Relaxed crystal structures

CaLa3Mg5 (P63/mmc), relaxed in r2SCAN:
{"group": "P6_3/mmc", "cell": {"a": 6.962, "c": 13.152}, "sites": [["Ca", "2c", "1/3", "2/3", 0.25], ["La", "6g", 0.5, 0, 0], ["Mg", "4e", 0, 0, 0.1068], ["Mg", "6h", 0.8094, 0.6188, 0.25]]}

CaLa3Mg5 (R-3), relaxed in r2SCAN:
{"group": "R-3", "cell": {"a": 9.603, "c": 20.685}, "sites": [["Mg", "3a", 0, 0, 0], ["Mg", "3b", 0, 0, 0.5], ["Mg", "6c", 0, 0, 0.1556], ["Mg", "18f", 0.3145, -0.0018, 0.0555], ["Ca", "6c", 0, 0, 0.3306], ["La", "18f", 0, 0.661, 0.1054]]}

CaLa3Mg5 (P-6m2), relaxed in r2SCAN:
{"group": "P-6m2", "cell": {"a": 6.224, "c": 40.451}, "sites": [["Ca", "1c", "1/3", "2/3", 0], ["La", "1e", "2/3", "1/3", 0], ["La", "2g", 0, 0, 0.0429], ["Mg", "6n", 0.5002, 0.4998, 0.081], ["La", "2g", 0, 0, 0.1308], ["Mg", "2i", "2/3", "1/3", 0.1448], ["La", "2h", "1/3", "2/3", 0.1569], ["Mg", "6n", 0.8342, 0.1658, 0.2079], ["La", "2h", "1/3", "2/3", 0.2493], ["La", "2g", 0, 0, 0.2916], ["La", "2i", "2/3", "1/3", 0.29], ["La", "2h", "1/3", "2/3", 0.3311], ["Mg", "6n", 0.8326, 0.1674, 0.3739], ["Ca", "2h", "1/3", "2/3", 0.4229], ["Mg", "2g", 0, 0, 0.4369], ["Ca", "2i", "2/3", "1/3", 0.4526], ["Mg", "3k", 0.1686, 0.8314, 0.5]]}

CaLa3Mg5 (P4/nmm), relaxed in r2SCAN:
{"group": "P4/nmm", "origin": 1, "cell": {"a": 5.523, "c": 35.925}, "sites": [["Mg", "2a", 0, 0, 0], ["Mg", "2c", 0, 0.5, 0.0513], ["La", "2c", 0, 0.5, 0.9496], ["Mg", "4f", 0, 0, 0.1014], ["La", "2c", 0, 0.5, 0.1557], ["Ca", "2c", 0, 0.5, 0.8403], ["Mg", "4f", 0, 0, 0.2144], ["La", "2c", 0, 0.5, 0.272], ["La", "2c", 0, 0.5, 0.7277], ["Mg", "4f", 0, 0, 0.3297], ["La", "2c", 0, 0.5, 0.3866], ["Ca", "2c", 0, 0.5, 0.6143], ["Mg", "4f", 0, 0, 0.4423], ["La", "2c", 0, 0.5, 0.502]]}

CaLa3Mg5 (I41/amd), relaxed in r2SCAN:
{"group": "I4_1/amd", "origin": 1, "cell": {"a": 5.581, "c": 71.15}, "sites": [["Mg", "4a", 0, 0, 0], ["Mg", "4b", 0, 0, 0.5], ["Mg", "8e", 0, 0, 0.0555], ["Mg", "8e", 0, 0, 0.1146], ["La", "8e", 0, 0, 0.1668], ["Ca", "8e", 0, 0, 0.2221], ["La", "8e", 0, 0, 0.2783], ["La", "8e", 0, 0, 0.3346], ["Mg", "8e", 0, 0, 0.386], ["Mg", "8e", 0, 0, 0.4444]]}

CaLa3Mg5 (P4/nmm), relaxed in r2SCAN:
{"group": "P4/nmm", "origin": 1, "cell": {"a": 5.539, "c": 71.251}, "sites": [["Mg", "2a", 0, 0, 0], ["Mg", "2c", 0, 0.5, 0.0255], ["La", "2c", 0, 0.5, 0.9744], ["Mg", "4f", 0, 0, 0.0511], ["La", "2c", 0, 0.5, 0.0763], ["Mg", "2c", 0, 0.5, 0.9232], ["Mg", "4f", 0, 0, 0.102], ["Ca", "2c", 0, 0.5, 0.1312], ["La", "2c", 0, 0.5, 0.8704], ["Mg", "4f", 0, 0, 0.1588], ["La", "2c", 0, 0.5, 0.1871], ["Ca", "2c", 0, 0.5, 0.8131], ["Mg", "4f", 0, 0, 0.2152], ["Ca", "2c", 0, 0.5, 0.2436], ["La", "2c", 0, 0.5, 0.7563], ["Mg", "4f", 0, 0, 0.272], ["La", "2c", 0, 0.5, 0.3], ["Ca", "2c", 0, 0.5, 0.6996], ["Mg", "4f", 0, 0, 0.3287], ["La", "2c", 0, 0.5, 0.3581], ["La", "2c", 0, 0.5, 0.6428], ["Mg", "4f", 0, 0, 0.3861], ["La", "2c", 0, 0.5, 0.4146], ["La", "2c", 0, 0.5, 0.5858], ["Mg", "4f", 0, 0, 0.4429], ["La", "2c", 0, 0.5, 0.4715], ["La", "2c", 0, 0.5, 0.5286], ["Mg", "2b", 0, 0, 0.5]]}

CaLa3Mg5 (P-3m1), relaxed in r2SCAN:
{"group": "P-3m1", "cell": {"a": 5.557, "c": 40.888}, "sites": [["La", "1a", 0, 0, 0], ["Mg", "2d", "1/3", "2/3", 0.0276], ["La", "2d", "2/3", "1/3", 0.0568], ["Mg", "2c", 0, 0, 0.0844], ["La", "2d", "1/3", "2/3", 0.1113], ["Mg", "2d", "2/3", "1/3", 0.1413], ["La", "2c", 0, 0, 0.1689], ["Mg", "2d", "1/3", "2/3", 0.1972], ["Ca", "2d", "2/3", "1/3", 0.2255], ["Mg", "2c", 0, 0, 0.2533], ["La", "2d", "1/3", "2/3", 0.2822], ["Mg", "2d", "2/3", "1/3", 0.3101], ["Ca", "2c", 0, 0, 0.3368], ["Mg", "2d", "1/3", "2/3", 0.3671], ["La", "2d", "2/3", "1/3", 0.3946], ["Mg", "2c", 0, 0, 0.4203], ["Mg", "2d", "1/3", "2/3", 0.4466], ["Mg", "2d", "2/3", "1/3", 0.475], ["La", "1b", 0, 0, 0.5]]}

CaLa3Mg5 (P-6m2), relaxed in r2SCAN:
{"group": "P-6m2", "cell": {"a": 6.343, "c": 39.326}, "sites": [["Ca", "1c", "1/3", "2/3", 0], ["La", "1e", "2/3", "1/3", 0], ["La", "2g", 0, 0, 0.0438], ["Mg", "6n", 0.4988, 0.5012, 0.082], ["La", "2g", 0, 0, 0.1321], ["Mg", "2i", "2/3", "1/3", 0.1459], ["La", "2h", "1/3", "2/3", 0.1613], ["Mg", "6n", 0.8339, 0.1661, 0.21], ["La", "2h", "1/3", "2/3", 0.2466], ["Ca", "2g", 0, 0, 0.2915], ["Ca", "2i", "2/3", "1/3", 0.2913], ["La", "2h", "1/3", "2/3", 0.3364], ["Mg", "6n", 0.8329, 0.1671, 0.373], ["La", "2h", "1/3", "2/3", 0.4196], ["Mg", "2g", 0, 0, 0.4371], ["La", "2i", "2/3", "1/3", 0.4523], ["Mg", "3k", 0.1699, 0.8301, 0.5]]}

CaLa3Mg5 (P-3m1), relaxed in r2SCAN:
{"group": "P-3m1", "cell": {"a": 5.557, "c": 81.725}, "sites": [["La", "1a", 0, 0, 0], ["Mg", "2d", "1/3", "2/3", 0.014], ["La", "2d", "2/3", "1/3", 0.0282], ["Mg", "2c", 0, 0, 0.0424], ["La", "2d", "1/3", "2/3", 0.0562], ["Mg", "2d", "2/3", "1/3", 0.0705], ["La", "2c", 0, 0, 0.0848], ["Mg", "2d", "1/3", "2/3", 0.0984], ["La", "2d", "2/3", "1/3", 0.1128], ["Mg", "2c", 0, 0, 0.127], ["La", "2d", "1/3", "2/3", 0.1403], ["Mg", "2d", "2/3", "1/3", 0.1552], ["La", "2c", 0, 0, 0.1694], ["Mg", "2d", "1/3", "2/3", 0.1832], ["Ca", "2d", "2/3", "1/3", 0.1973], ["Mg", "2c", 0, 0, 0.2115], ["La", "2d", "1/3", "2/3", 0.2255], ["Mg", "2d", "2/3", "1/3", 0.2396], ["Ca", "2c", 0, 0, 0.2538], ["Mg", "2d", "1/3", "2/3", 0.2678], ["La", "2d", "2/3", "1/3", 0.2819], ["Mg", "2c", 0, 0, 0.2962], ["Ca", "2d", "1/3", "2/3", 0.3101], ["Mg", "2d", "2/3", "1/3", 0.3241], ["La", "2c", 0, 0, 0.3387], ["Mg", "2d", "1/3", "2/3", 0.3524], ["Ca", "2d", "2/3", "1/3", 0.3659], ["Mg", "2c", 0, 0, 0.3811], ["La", "2d", "1/3", "2/3", 0.3946], ["Mg", "2d", "2/3", "1/3", 0.4076], ["Mg", "2c", 0, 0, 0.4208], ["Mg", "2d", "1/3", "2/3", 0.4348], ["La", "2d", "2/3", "1/3", 0.4477], ["Mg", "2c", 0, 0, 0.4599], ["Mg", "2d", "1/3", "2/3", 0.4737], ["Mg", "2d", "2/3", "1/3", 0.4875], ["La", "1b", 0, 0, 0.5]]}

CaLa3Mg5 (Immm), relaxed in r2SCAN:
{"group": "Immm", "cell": {"a": 16.622, "b": 16.594, "c": 7.977}, "sites": [["La", "2a", 0, 0, 0], ["Mg", "4e", 0.338, 0, 0], ["La", "4g", 0, 0.3293, 0], ["Ca", "8n", 0.3317, 0.3355, 0], ["La", "2c", 0.5, 0.5, 0], ["La", "4f", 0.1588, 0.5, 0], ["La", "4h", 0, 0.3342, 0.5], ["La", "8n", 0.1655, 0.1759, 0], ["Mg", "8m", 0.1771, 0, 0.2279], ["Mg", "4j", 0.5, 0, 0.2288], ["Mg", "16o", 0.333, 0.1573, 0.2312], ["Mg", "8l", 0, 0.1657, 0.2589]]}

CaLa3Mg5 (Pm), relaxed in r2SCAN:
{"group": "Pm", "cell": {"a": 6.199, "b": 31.631, "c": 6.285, "beta": 119.64}, "sites": [["Ca", "2c", 0, 0.2795, 0], ["Ca", "2c", 0.003, 0.3994, 0.0044], ["La", "1a", 0.0382, 0, 0.3661], ["La", "1a", 0.3338, 0, 0.9566], ["La", "2c", 0.3308, 0.2377, 0.6643], ["La", "2c", 0.349, 0.1126, 0.6647], ["La", "2c", 0.6298, 0.0834, 0.3253], ["La", "2c", 0.6708, 0.4431, 0.3394], ["La", "2c", 0.9694, 0.0828, 1.001], ["Mg", "1a", 0.6575, 0, 0.6608], ["Mg", "1b", 0.1692, 0.5, 0.3366], ["Mg", "1b", 0.1695, 0.5, 0.8414], ["Mg", "1b", 0.6742, 0.5, 0.8416], ["Mg", "2c", 0.0009, 0.3399, 0.502], ["Mg", "2c", 0.3253, 0.1798, 0.1625], ["Mg", "2c", 0.3376, 0.4203, 0.6723], ["Mg", "2c", 0.5023, 0.3398, 0.0035], ["Mg", "2c", 0.5024, 0.3398, 0.5019], ["Mg", "2c", 0.6667, 0.259, 0.3329], ["Mg", "2c", 0.8292, 0.1795, 0.1639], ["Mg", "2c", 0.8351, 0.1783, 0.6655]]}
